Relaxed point defects in Ni13Fe3 (P4/mmm)

Each is one defect in a periodic cell, named by the atoms that it adds and removes. Nearby atoms may have rearranged, and its site needn't be the most stable one. Unless it was free, the lattice is the bulk crystal's, which may come from another functional.

One Fe vacancy (Fe23Ni104, net moment 143.3 μB), relaxed in r2SCAN:
127
Lattice="7.0158 7.0158 0 -7.0158 7.0158 0 0 0 13.9936" pbc="T T T"
Ni 0 0 0
Ni -1.754 1.754 0
Ni 1.754 1.754 0
Ni -3.508 3.508 0
Ni 0 3.507 0
Ni 3.508 3.508 0
Ni -5.262 5.262 0
Ni -1.755 5.261 0
Ni 1.755 5.261 0
Ni 5.262 5.262 0
Ni -3.508 7.016 0
Ni 0 7.016 0
Ni 3.508 7.016 0
Ni -1.755 8.771 0
Ni 1.755 8.771 0
Ni 0 10.524 0
Ni 0 1.753 1.741
Ni -1.752 3.509 1.741
Ni 1.752 3.509 1.741
Ni -3.507 5.264 1.741
Ni 0 5.259 1.741
Ni 3.507 5.264 1.741
Ni -5.263 7.016 1.741
Ni -1.757 7.016 1.741
Ni 1.757 7.016 1.741
Ni 5.263 7.016 1.741
Ni -3.507 8.768 1.741
Ni 0 8.773 1.741
Ni 3.507 8.768 1.741
Ni -1.752 10.523 1.741
Ni 1.752 10.523 1.741
Ni 0 12.279 1.741
Fe 0 0 3.486
Ni -1.752 1.752 3.493
Ni 1.752 1.752 3.493
Fe -3.508 3.508 3.47
Fe 0 3.492 3.488
Fe 3.508 3.508 3.47
Ni -5.264 5.264 3.493
Ni -1.754 5.262 3.493
Ni 1.754 5.262 3.493
Ni 5.264 5.264 3.493
Fe -3.523 7.016 3.488
Fe 0 7.016 3.468
Fe 3.523 7.016 3.488
Ni -1.754 8.77 3.493
Ni 1.754 8.77 3.493
Fe 0 10.539 3.488
Ni -1.754 3.506 5.244
Ni 1.754 3.506 5.244
Ni -3.509 5.261 5.244
Ni 0 5.261 5.242
Ni 3.509 5.261 5.244
Ni -1.755 7.016 5.242
Ni 1.755 7.016 5.242
Ni -3.509 8.77 5.244
Ni 0 8.771 5.242
Ni 3.509 8.77 5.244
Ni -1.754 10.525 5.244
Ni 1.754 10.525 5.244
Ni 0 1.734 5.263
Ni -5.282 7.016 5.263
Ni 5.282 7.016 5.263
Ni 0 12.298 5.263
Ni -1.738 1.738 6.997
Ni 1.738 1.738 6.997
Fe -3.508 3.508 6.997
Fe 0 3.492 6.997
Fe 3.508 3.508 6.997
Ni -5.278 5.278 6.997
Ni -1.754 5.261 6.997
Ni 1.754 5.261 6.997
Ni 5.278 5.278 6.997
Fe -3.523 7.016 6.997
Fe 0 7.016 6.997
Fe 3.523 7.016 6.997
Ni -1.754 8.77 6.997
Ni 1.754 8.77 6.997
Fe 0 10.539 6.997
Ni 0 1.734 8.731
Ni -1.754 3.506 8.749
Ni 1.754 3.506 8.749
Ni -3.509 5.261 8.749
Ni 3.509 5.261 8.749
Ni -5.282 7.016 8.731
Ni 5.282 7.016 8.731
Ni -3.509 8.77 8.749
Ni 3.509 8.77 8.749
Ni -1.754 10.525 8.749
Ni 1.754 10.525 8.749
Ni 0 12.298 8.731
Ni 0 5.261 8.751
Ni -1.755 7.016 8.751
Ni 1.755 7.016 8.751
Ni 0 8.771 8.751
Fe 0 0 10.508
Ni -1.752 1.752 10.501
Ni 1.752 1.752 10.501
Fe -3.508 3.508 10.524
Fe 0 3.492 10.506
Fe 3.508 3.508 10.524
Ni -5.264 5.264 10.501
Ni -1.754 5.262 10.501
Ni 1.754 5.262 10.501
Ni 5.264 5.264 10.501
Fe -3.523 7.016 10.506
Fe 0 7.016 10.526
Fe 3.523 7.016 10.506
Ni -1.754 8.77 10.501
Ni 1.754 8.77 10.501
Fe 0 10.539 10.506
Ni 0 1.753 12.252
Ni -1.752 3.509 12.252
Ni 1.752 3.509 12.252
Ni -3.507 5.264 12.252
Ni 0 5.259 12.253
Ni 3.507 5.264 12.252
Ni -5.263 7.016 12.252
Ni -1.757 7.016 12.253
Ni 1.757 7.016 12.253
Ni 5.263 7.016 12.252
Ni -3.507 8.768 12.252
Ni 0 8.773 12.253
Ni 3.507 8.768 12.252
Ni -1.752 10.523 12.252
Ni 1.752 10.523 12.252
Ni 0 12.279 12.252

One Ni vacancy (Fe24Ni103, net moment 145.7 μB), relaxed in r2SCAN:
127
Lattice="7.0158 7.0158 0 -7.0158 7.0158 0 0 0 13.9936" pbc="T T T"
Ni -1.754 1.754 0
Ni 1.754 1.754 0
Ni -3.508 3.508 0
Ni 0 3.5 0
Ni 3.508 3.508 0
Ni -5.262 5.262 0
Ni -1.753 5.263 0
Ni 1.753 5.263 0
Ni 5.262 5.262 0
Ni -3.516 7.016 0
Ni 0 7.016 0
Ni 3.516 7.016 0
Ni -1.753 8.769 0
Ni 1.753 8.769 0
Ni 0 10.532 0
Ni 0 1.732 1.7
Ni -1.752 3.504 1.734
Ni 1.752 3.504 1.734
Ni -3.512 5.264 1.734
Ni 0 5.26 1.735
Ni 3.512 5.264 1.734
Ni -5.283 7.016 1.7
Ni -1.755 7.016 1.735
Ni 1.755 7.016 1.735
Ni 5.283 7.016 1.7
Ni -3.512 8.767 1.734
Ni 0 8.771 1.735
Ni 3.512 8.767 1.734
Ni -1.752 10.528 1.734
Ni 1.752 10.528 1.734
Ni 0 12.299 1.7
Fe 0 0 3.44
Fe 0 3.497 3.45
Fe -3.519 7.016 3.45
Fe 3.519 7.016 3.45
Fe 0 10.534 3.45
Ni -1.75 1.75 3.477
Ni 1.75 1.75 3.477
Fe -3.508 3.508 3.459
Fe 3.508 3.508 3.459
Ni -5.266 5.266 3.477
Ni -1.753 5.263 3.484
Ni 1.753 5.263 3.484
Ni 5.266 5.266 3.477
Fe 0 7.016 3.464
Ni -1.753 8.769 3.484
Ni 1.753 8.769 3.484
Ni 0 1.751 5.234
Ni -1.753 3.506 5.235
Ni 1.753 3.506 5.235
Ni -3.509 5.263 5.235
Ni 0 5.26 5.237
Ni 3.509 5.263 5.235
Ni -5.264 7.016 5.234
Ni -1.756 7.016 5.237
Ni 1.756 7.016 5.237
Ni 5.264 7.016 5.234
Ni -3.509 8.769 5.235
Ni 0 8.772 5.237
Ni 3.509 8.769 5.235
Ni -1.753 10.525 5.235
Ni 1.753 10.525 5.235
Ni 0 12.28 5.234
Fe 0 0 6.997
Ni -1.753 1.753 6.997
Ni 1.753 1.753 6.997
Fe -3.508 3.508 6.997
Fe 0 3.506 6.997
Fe 3.508 3.508 6.997
Ni -5.262 5.262 6.997
Ni -1.755 5.261 6.997
Ni 1.755 5.261 6.997
Ni 5.262 5.262 6.997
Fe -3.51 7.016 6.997
Fe 0 7.016 6.997
Fe 3.51 7.016 6.997
Ni -1.755 8.771 6.997
Ni 1.755 8.771 6.997
Fe 0 10.526 6.997
Ni 0 1.751 8.76
Ni -1.753 3.506 8.759
Ni 1.753 3.506 8.759
Ni -3.509 5.263 8.759
Ni 0 5.26 8.757
Ni 3.509 5.263 8.759
Ni -5.264 7.016 8.76
Ni -1.756 7.016 8.757
Ni 1.756 7.016 8.757
Ni 5.264 7.016 8.76
Ni -3.509 8.769 8.759
Ni 0 8.772 8.757
Ni 3.509 8.769 8.759
Ni -1.753 10.525 8.759
Ni 1.753 10.525 8.759
Ni 0 12.28 8.76
Ni -1.75 1.75 10.517
Ni 1.75 1.75 10.517
Fe -3.508 3.508 10.535
Fe 0 3.497 10.544
Fe 3.508 3.508 10.535
Ni -5.266 5.266 10.517
Ni -1.753 5.263 10.51
Ni 1.753 5.263 10.51
Ni 5.266 5.266 10.517
Fe -3.519 7.016 10.544
Fe 0 7.016 10.53
Fe 3.519 7.016 10.544
Ni -1.753 8.769 10.51
Ni 1.753 8.769 10.51
Fe 0 10.534 10.544
Fe 0 0 10.554
Ni 0 1.732 12.293
Ni -1.752 3.504 12.26
Ni 1.752 3.504 12.26
Ni -3.512 5.264 12.26
Ni 0 5.26 12.259
Ni 3.512 5.264 12.26
Ni -5.283 7.016 12.293
Ni -1.755 7.016 12.259
Ni 1.755 7.016 12.259
Ni 5.283 7.016 12.293
Ni -3.512 8.767 12.26
Ni 0 8.771 12.259
Ni 3.512 8.767 12.26
Ni -1.752 10.528 12.26
Ni 1.752 10.528 12.26
Ni 0 12.299 12.293
